Relaxed structures: C2/m Ga4GeO8(20-1) on P63/mmc WSe2(0001)

3 cells of Ga4GeO8(20-1) on 7 of WSe2(0001), with [132] along [5-4-10]; the film is strained by −2.1% and −3.2% in the plane and +3.5% along its normal. The learned potential PET-MAD placed the film on the substrate, for up to three pairs of terminations. DFT then relaxed up to 6 Å on each side of the interface, with the rest of the substrate held and the rest of the film rigid, and the same atoms of each slab alone.

The strained slab of C2/m Ga4GeO8(20-1) alone (36 Ga, 9 Ge and 72 O atoms), relaxed in r2SCAN+rVV10:
117
Lattice="-1.6497 8.5719 0 -6.5986 -5.7146 0 0 0 33.6" pbc="T T F"
O -6.411 2.623 7.174
O -4.211 4.527 7.174
O -2.012 6.433 7.174
Ga -7.368 1.506 8.105
Ga -5.169 3.411 8.106
Ga -2.969 5.316 8.105
O -6.392 0.378 9.298
O -4.192 2.283 9.298
O -1.993 4.188 9.298
O -6.065 4.446 9.521
O -3.865 6.35 9.521
O -1.666 8.255 9.521
O -6.042 -2.248 9.592
O -3.843 -0.343 9.592
O -1.643 1.562 9.592
Ga -6.357 -4.107 9.713
Ga -4.157 -2.202 9.713
Ga -1.958 -0.297 9.713
Ge -7.152 -0.966 10.367
Ge -4.952 0.939 10.367
Ge -2.753 2.843 10.367
O -6.008 2.158 11.262
O -3.809 4.062 11.262
O -1.609 5.967 11.262
O -5.686 -0.435 11.533
O -3.487 1.47 11.532
Ga -7.851 2.063 11.523
O -1.287 3.375 11.532
Ga -5.651 3.967 11.523
Ga -3.452 5.872 11.523
O -6.036 -4.477 11.63
O -3.836 -2.572 11.63
O -1.637 -0.667 11.63
Ga -7.007 -3.351 12.77
Ga -4.808 -1.446 12.77
Ga -2.608 0.459 12.77
O -7.759 1.952 13.476
O -5.559 3.857 13.476
O -3.36 5.761 13.476
O -5.885 -2.424 13.842
O -3.685 -0.519 13.842
O -1.486 1.386 13.842
Ga -6.627 2.865 14.552
Ga -4.427 4.77 14.552
Ga -2.228 6.675 14.552
O -5.649 1.734 15.625
O -3.449 3.639 15.625
O -1.25 5.544 15.625
O -5.902 -4.611 15.728
O -3.703 -2.706 15.728
O -1.503 -0.801 15.728
Ga -5.686 -2.642 15.787
Ga -3.486 -0.737 15.787
Ga -1.287 1.168 15.787
O -5.334 -0.826 16.126
O -3.134 1.079 16.126
O -0.935 2.984 16.126
Ge -6.444 0.437 16.797
Ge -4.245 2.342 16.797
Ge -2.045 4.247 16.797
O -7.541 1.712 17.471
O -5.342 3.617 17.471
O -3.142 5.521 17.471
Ga -7.189 3.526 17.811
Ga -4.989 5.431 17.811
Ga -2.79 7.335 17.811
O -5.325 -3.077 17.869
O -3.126 -1.172 17.869
O -0.926 0.733 17.869
O -7.242 -0.862 17.969
O -5.043 1.042 17.969
O -2.843 2.947 17.969
Ga -6.26 -1.988 19.044
Ga -4.061 -0.083 19.044
Ga -1.861 1.822 19.044
O -7.003 3.301 19.755
O -4.803 5.206 19.755
O -2.604 7.111 19.755
O -5.129 -1.075 20.121
O -2.929 0.83 20.121
O -0.73 2.735 20.121
Ga -8.08 2.323 20.828
Ga -5.881 4.228 20.828
Ga -3.681 6.133 20.828
O -5.202 -3.216 21.967
O -3.003 -1.311 21.967
O -0.803 0.594 21.967
Ga -5.037 -1.185 22.072
Ga -2.837 0.72 22.072
O -7.201 1.313 22.064
Ga -0.638 2.625 22.072
O -5.002 3.218 22.064
O -2.802 5.123 22.064
O -6.88 -1.279 22.334
O -4.68 0.626 22.334
O -2.481 2.531 22.334
Ge -5.735 1.843 23.229
Ge -3.535 3.748 23.229
Ge -1.336 5.653 23.229
Ga -4.878 -3.59 23.877
Ga -2.678 -1.685 23.877
Ga -0.479 0.22 23.877
O -6.841 3.123 24.013
O -4.641 5.027 24.013
O -2.442 6.932 24.013
O -6.82 -3.571 24.089
O -4.62 -1.666 24.089
O -2.421 0.239 24.089
O -6.497 0.499 24.298
O -4.297 2.404 24.298
O -2.098 4.309 24.298
Ga -5.526 -0.623 25.5
Ga -3.326 1.282 25.5
Ga -1.126 3.187 25.5
O -6.503 -1.717 26.44
O -4.303 0.188 26.44
O -2.104 2.093 26.44
